Relaxed structures: R-3 CaPtF6(01-12) on P-4m2 InGaSb2(100) [zincblende (110)]

4 cells of CaPtF6(01-12) on 4 of InGaSb2(100), with [20-2-1] along [011]; the film is strained by +1.5% and −4.5% in the plane and +1.0% along its normal. The learned potential PET-MAD placed the film on the substrate, for up to three pairs of terminations. DFT then relaxed up to 6 Å on each side of the interface, with the rest of the substrate held and the rest of the film rigid, and the same atoms of each slab alone.

The strained slab of R-3 CaPtF6(01-12) alone (20 Ca, 120 F and 20 Pt atoms), relaxed in r2SCAN+rVV10:
160
Lattice="4.4447 6.3882 0 -13.3339 6.3882 0 0 0 32" pbc="T T F"
F -0.209 2.782 6.648
F -6.834 5.984 6.621
F -1.278 7.573 6.628
F -7.987 10.776 6.64
F -5.5 3.847 7.587
F 0.062 5.44 7.6
F -12.179 7.034 7.587
F -6.63 8.634 7.575
F -8.294 3.994 7.775
F -2.73 5.569 7.773
F 2.804 7.17 7.804
F -9.428 8.79 7.806
Pt -0.129 1.895 8.329
Pt -6.784 5.107 8.308
Pt -1.232 6.694 8.315
Pt -7.903 9.891 8.322
Ca -3.472 3.522 8.397
Ca 2.089 5.102 8.401
Ca -10.149 6.72 8.399
Ca -4.598 8.333 8.395
F 1.382 3.007 8.84
F -5.276 6.222 8.824
F 0.265 7.816 8.843
F -6.381 10.995 8.821
F -8.06 6.372 9.033
F -2.516 7.953 9.034
F -1.398 3.152 9.078
F -9.164 11.155 9.075
F -0.087 0.999 10.088
F -6.77 4.215 10.071
F -1.22 5.801 10.077
F -7.861 8.995 10.081
F -3.892 4.101 10.485
F 1.664 5.697 10.484
F -10.554 7.297 10.487
F -4.999 8.896 10.488
F -2.727 1.917 11.479
F -9.391 5.115 11.476
F -3.836 6.71 11.479
F -10.503 9.905 11.477
F 0.086 3.703 11.637
F -6.58 6.897 11.637
F -1.027 8.496 11.637
F -7.689 11.686 11.637
Ca -0.63 1.598 12.171
Pt -3.975 3.205 12.204
Ca -7.294 4.789 12.166
Pt 1.581 4.802 12.204
Pt -10.641 6.399 12.205
Ca -1.739 6.388 12.168
Pt -5.086 7.996 12.205
Ca -8.406 9.582 12.169
F -2.504 4.334 12.78
F 3.052 5.931 12.78
F -9.171 7.528 12.78
F -3.615 9.125 12.78
F -5.218 4.479 12.928
F 0.338 6.076 12.928
F -11.885 7.673 12.928
F -6.329 9.27 12.928
F -4.096 2.331 13.926
F 1.46 3.928 13.926
F -10.763 5.525 13.926
F -5.207 7.122 13.926
F -1.16 2.293 14.275
F -7.827 5.488 14.275
F -2.272 7.085 14.275
F -8.938 10.279 14.275
F -0.034 0.144 15.272
F -6.701 3.339 15.272
F -1.145 4.936 15.272
F -7.812 8.13 15.272
F -3.859 5.078 15.419
F 1.696 6.675 15.419
F -10.526 8.272 15.419
F -4.971 9.869 15.419
Pt -1.28 1.42 16.011
Ca -4.612 3.015 16.011
Pt -7.946 4.614 16.011
Ca 0.944 4.612 16.011
Ca -11.279 6.21 16.011
Pt -2.391 6.211 16.011
Ca -5.723 7.806 16.011
Pt -9.058 9.405 16.011
F 0.189 2.553 16.601
F -6.478 5.747 16.601
F -0.922 7.344 16.601
F -7.589 10.538 16.601
F -2.525 2.697 16.748
F -9.192 5.891 16.748
F -3.636 7.489 16.748
F -10.303 10.683 16.748
F -2.514 5.341 17.747
F 3.042 6.938 17.747
F -9.181 8.535 17.747
F -3.625 10.132 17.747
F -5.135 3.706 18.095
F 0.421 5.303 18.095
F -11.802 6.901 18.095
F -6.246 8.498 18.095
F 1.548 3.154 19.092
F -5.119 6.348 19.092
F 0.436 7.946 19.092
F -6.231 11.14 19.092
F -1.167 3.296 19.24
F -7.834 6.491 19.24
F -2.278 8.088 19.24
F -8.945 11.282 19.24
Ca -1.919 1.234 19.832
Pt -5.254 2.833 19.831
Ca -8.586 4.428 19.832
Pt 0.302 4.43 19.831
Pt -11.921 6.027 19.831
Ca -3.03 6.025 19.832
Pt -6.365 7.624 19.831
Ca -9.698 9.219 19.832
F -3.762 3.934 20.411
F 1.794 5.531 20.411
F -10.428 7.128 20.411
F -4.873 8.725 20.411
F 0.162 0.919 20.572
F -6.505 4.114 20.572
F -0.95 5.711 20.572
F -7.617 8.905 20.572
F 0.225 3.521 21.545
F -6.442 6.715 21.545
F -0.886 8.312 21.545
F -7.553 11.506 21.545
F -2.456 1.815 21.95
F -9.123 5.01 21.95
F -3.567 6.606 21.95
F -10.234 9.801 21.95
F -2.299 4.458 23.001
F 3.257 6.055 23.001
F -8.966 7.652 23.001
F -3.41 9.249 23.001
F -5.078 4.633 23.207
F 0.477 6.23 23.207
F -11.745 7.827 23.207
F -6.19 9.424 23.207
Ca -0.197 4.105 23.607
Ca -6.864 7.299 23.607
Ca -1.308 8.896 23.607
Ca -7.975 12.091 23.607
Pt -3.562 5.733 23.721
Pt 1.994 7.33 23.721
Pt -10.229 8.928 23.721
Pt -4.673 10.525 23.721
F -0.935 2.048 24.247
F -7.601 5.242 24.247
F -2.046 6.839 24.247
F -8.713 10.034 24.247
F -3.726 2.212 24.443
F 1.83 3.809 24.443
F -10.393 5.406 24.443
F -4.837 7.003 24.443
F -3.521 4.869 25.416
F 2.035 6.466 25.416
F -10.188 8.063 25.416
F -4.632 9.66 25.416
